Relaxed structures from a DFT study of a free-standing 0.64 nm thick (001) film of TiSi2 (Fddd); with a the shortest axis and c the longest, 3 atomic layers, with 5.1 O atoms/nm² adsorbed in an ordered layer on the top face

They can include metastable forms, forms that only their symmetry keeps from distorting, and reference structures, such as a clean host or a free molecule. Many lattices were held, and may come from another functional.

A film (1 O, 6 Si and 3 Ti atoms), relaxed in PBEsol:
10
Lattice="4.7607 0 0 -2.3597 4.1347 0 0 0 19.3" pbc="T T F"
Ti 2.408 0.009 7.408
Si 0.036 1.353 7.466
Si 2.421 2.803 7.461
Si 2.425 1.394 9.57
Si 0.02 2.762 9.573
Ti 0.023 0.008 9.672
Si 1.37 0.77 11.684
Si 1.072 3.388 11.687
Ti -1.158 2.077 11.99
O -1.168 2.081 13.644

A film (1 O, 6 Si and 3 Ti atoms), relaxed in PBEsol:
10
Lattice="4.7607 0 0 -2.3597 4.1347 0 0 0 19.3" pbc="T T F"
Ti 2.419 0.032 7.505
Si 0.009 1.504 7.498
Si 2.462 2.68 7.52
Ti 0.021 0.023 9.594
Si 0.089 2.789 9.64
Si 2.385 1.411 9.67
Si 1.305 0.49 11.754
Ti -1.057 2.06 11.753
Si 1.198 3.632 11.815
O 0.998 2.024 12.603

A film (1 O, 6 Si and 3 Ti atoms), relaxed in PBEsol:
10
Lattice="4.7607 0 0 -2.3597 4.1347 0 0 0 19.3" pbc="T T F"
Si 0.027 1.405 7.483
Si 2.457 2.595 7.523
Ti 0.087 4.084 7.477
Si 0.055 2.703 9.604
Ti 2.429 4.066 9.593
Si 2.374 1.293 9.669
Ti -1.125 2.01 11.767
Si 1.245 3.324 11.813
Si 1.124 0.52 11.861
O 4.159 0.503 12.911

A film (1 O, 6 Si and 3 Ti atoms), relaxed in r2SCAN:
10
Lattice="4.7607 0 0 -2.3597 4.1347 0 0 0 19.3" pbc="T T F"
Si 0.023 1.417 7.478
Si 2.463 2.583 7.518
Ti 0.088 4.083 7.464
Si 0.072 2.699 9.602
Ti 2.433 4.065 9.589
Si 2.367 1.297 9.668
Ti -1.124 2.023 11.766
Si 1.249 3.321 11.827
Si 1.105 0.52 11.88
O 4.158 0.495 12.911

A film (1 O, 6 Si and 3 Ti atoms), relaxed in PBEsol:
10
Lattice="4.7607 0 0 -2.3597 4.1347 0 0 0 19.3" pbc="T T F"
Ti 2.539 0.038 7.491
Si 0.126 1.511 7.516
Si 2.552 2.704 7.519
Ti 0.143 0.035 9.593
Si 2.489 1.412 9.661
Si 0.183 2.767 9.665
Si 1.399 3.385 11.723
Ti -1.015 2.026 11.841
Si 1.417 0.595 11.905
O 0.189 1.139 12.99

A film (1 O, 6 Si and 3 Ti atoms), relaxed in r2SCAN:
10
Lattice="4.7607 0 0 -2.3597 4.1347 0 0 0 19.3" pbc="T T F"
Ti 2.545 0.04 7.475
Si 0.124 1.523 7.499
Si 2.561 2.692 7.513
Ti 0.137 0.038 9.585
Si 2.473 1.414 9.665
Si 0.189 2.753 9.66
Si 1.383 3.38 11.7
Si 1.407 0.599 11.934
Ti -1.011 2.022 11.854
O 0.213 1.151 13.018
